Relaxed structures from a DFT study of gaseous Ge(OH)(dmamp); name: (1-dimethylamino-2-methyl-2-propoxo)(hydroxo)germanium

They can include metastable forms and fragments. An ion may have rearranged or come apart. Learned potentials proposed many of the starting structures.

The neutral form of Ge(OH)(dmamp) (6 C, 1 Ge, 15 H, 1 N and 2 O atoms, singlet), relaxed in ωB97X-D3(BJ):
25
pbc="F F F"
Ge 0.24 -0.914 2.002
O -0.667 -2.277 1.15
H -0.637 -3.078 1.683
O -0.799 0.492 1.482
C -1.078 0.675 0.105
C -2.472 0.126 -0.218
C -1.039 2.179 -0.194
C -0.02 -0.107 -0.735
N 1.161 -0.46 0.081
C 2.064 0.681 0.293
C 1.886 -1.602 -0.489
H -3.23 0.682 0.354
H -2.524 -0.935 0.065
H -2.702 0.227 -1.292
H -1.756 2.696 0.461
H -0.043 2.607 -0.008
H -1.313 2.381 -1.242
H 0.294 0.465 -1.625
H -0.455 -1.057 -1.069
H 1.53 1.473 0.83
H 2.915 0.357 0.907
H 2.438 1.072 -0.67
H 2.284 -1.361 -1.491
H 2.723 -1.865 0.173
H 1.201 -2.457 -0.553

The cation of Ge(OH)(dmamp) (6 C, 1 Ge, 15 H, 1 N and 2 O atoms, charge +1, doublet), relaxed in ωB97X-D3(BJ):
25
pbc="F F F"
Ge 0.198 -0.651 1.816
O 0.409 -2.365 2.123
H 0.346 -2.661 3.042
O -1.381 -0.265 1.139
C -1.271 0.559 -0.049
C -2.572 0.394 -0.826
C -1.062 2.015 0.364
C -0.106 -0.035 -0.877
N 1.059 -0.424 -0.007
C 2.118 0.627 0.024
C 1.662 -1.711 -0.467
H -3.411 0.79 -0.238
H -2.766 -0.668 -1.039
H -2.522 0.946 -1.778
H -1.934 2.36 0.936
H -0.18 2.144 1.013
H -0.945 2.664 -0.517
H 0.24 0.657 -1.657
H -0.464 -0.955 -1.356
H 1.689 1.589 0.326
H 2.9 0.334 0.738
H 2.559 0.723 -0.978
H 2.037 -1.58 -1.493
H 2.49 -1.982 0.2
H 0.907 -2.505 -0.439

The anion of Ge(OH)(dmamp) (6 C, 1 Ge, 15 H, 1 N and 2 O atoms, charge -1, doublet), relaxed in ωB97X-D3(BJ):
25
pbc="F F F"
Ge -1.575 -2.333 -1.51
O 0.022 -2.915 -0.651
H 0.226 -3.778 -1.027
O -1.387 -0.518 -1.087
C -0.238 0.296 -1.102
C -0.723 1.75 -1.196
C 0.652 -0.03 -2.314
C 0.623 0.108 0.17
N 0.022 0.582 1.422
C -1.056 -0.287 1.883
C 1.034 0.711 2.45
H -1.388 1.976 -0.35
H 0.121 2.462 -1.173
H -1.283 1.888 -2.136
H 1.051 -1.052 -2.226
H 0.048 0.02 -3.233
H 1.492 0.681 -2.399
H 1.552 0.688 0.026
H 0.896 -0.964 0.235
H -0.693 -1.312 2.113
H -1.504 0.143 2.796
H -1.821 -0.378 1.103
H 0.579 1.094 3.38
H 1.814 1.424 2.134
H 1.534 -0.256 2.692
